Relaxed structures: Cu6ZnO8

A uniaxial stress strained Cu6ZnO8 along [111]. Positive strain is tensile. Indices refer to the conventional cell of the ordered crystal (Fm-3m). The atoms and the rest of the lattice relaxed, so that the only stress is the imposed one.

Cu6ZnO8 (Fm-3m), relaxed in PBEsol (VASP):
{"group": "Fm-3m", "cell": {"a": 9.007}, "sites": [["Cu", "24d", 0, 0.25, 0.25], ["O", "32f", 0.1413, 0.1413, 0.1413], ["Zn", "4a", 0, 0, 0]]}

Cu6ZnO8 (Fm-3m), -0.5% uniaxial strain along [111], relaxed in r2SCAN (VASP):
{"group": "R-3m", "cell": {"a": 6.394, "c": 15.551}, "sites": [["Cu", "9d", 0, 0.5, 0.5], ["Cu", "9e", 0, 0.5, 0], ["O", "6c", 0, 0, 0.1415], ["O", "18h", 0.0452, 0.5226, 0.3802], ["Zn", "3a", 0, 0, 0]]}

Cu6ZnO8 (Fm-3m), -0.5% uniaxial strain along [111], relaxed in PBEsol (VASP):
{"group": "R-3m", "cell": {"a": 6.382, "c": 15.522}, "sites": [["Cu", "9d", 0, 0.5, 0.5], ["Cu", "9e", 0, 0.5, 0], ["O", "6c", 0, 0, 0.1411], ["O", "18h", 0.044, 0.522, 0.3801], ["Zn", "3a", 0, 0, 0]]}

Cu6ZnO8 (Fm-3m), -1% uniaxial strain along [111], relaxed in r2SCAN (VASP):
{"group": "R-3m", "cell": {"a": 6.407, "c": 15.473}, "sites": [["Cu", "9d", 0, 0.5, 0.5], ["Cu", "9e", 0, 0.5, 0], ["O", "6c", 0, 0, 0.1413], ["O", "18h", 0.0458, 0.5229, 0.3798], ["Zn", "3a", 0, 0, 0]]}

Cu6ZnO8 (Fm-3m), -1% uniaxial strain along [111], relaxed in PBEsol (VASP):
{"group": "R-3m", "cell": {"a": 6.395, "c": 15.444}, "sites": [["Cu", "9d", 0, 0.5, 0.5], ["Cu", "9e", 0, 0.5, 0], ["O", "6c", 0, 0, 0.1409], ["O", "18h", 0.0445, 0.5222, 0.3797], ["Zn", "3a", 0, 0, 0]]}

Cu6ZnO8 (Fm-3m), -1.5% uniaxial strain along [111], relaxed in r2SCAN (VASP):
{"group": "R-3m", "cell": {"a": 6.42, "c": 15.395}, "sites": [["Cu", "9d", 0, 0.5, 0.5], ["Cu", "9e", 0, 0.5, 0], ["O", "6c", 0, 0, 0.1411], ["O", "18h", 0.0463, 0.5232, 0.3794], ["Zn", "3a", 0, 0, 0]]}

Cu6ZnO8 (Fm-3m), -1.5% uniaxial strain along [111], relaxed in PBEsol (VASP):
{"group": "R-3m", "cell": {"a": 6.408, "c": 15.366}, "sites": [["Cu", "9d", 0, 0.5, 0.5], ["Cu", "9e", 0, 0.5, 0], ["O", "6c", 0, 0, 0.1408], ["O", "18h", 0.045, 0.5225, 0.3793], ["Zn", "3a", 0, 0, 0]]}

Cu6ZnO8 (Fm-3m), -1.5% uniaxial strain along [111], other dimensions held, relaxed in r2SCAN (VASP):
{"group": "R-3m", "cell": {"a": 6.381, "c": 15.395}, "sites": [["Cu", "9d", 0, 0.5, 0.5], ["Cu", "9e", 0, 0.5, 0], ["O", "6c", 0, 0, 0.1412], ["O", "18h", 0.0457, 0.5228, 0.3797], ["Zn", "3a", 0, 0, 0]]}

Cu6ZnO8 (Fm-3m), -1.5% uniaxial strain along [111], other dimensions held, relaxed in PBEsol (VASP):
{"group": "R-3m", "cell": {"a": 6.369, "c": 15.366}, "sites": [["Cu", "9d", 0, 0.5, 0.5], ["Cu", "9e", 0, 0.5, 0], ["O", "6c", 0, 0, 0.1409], ["O", "18h", 0.0444, 0.5222, 0.3796], ["Zn", "3a", 0, 0, 0]]}
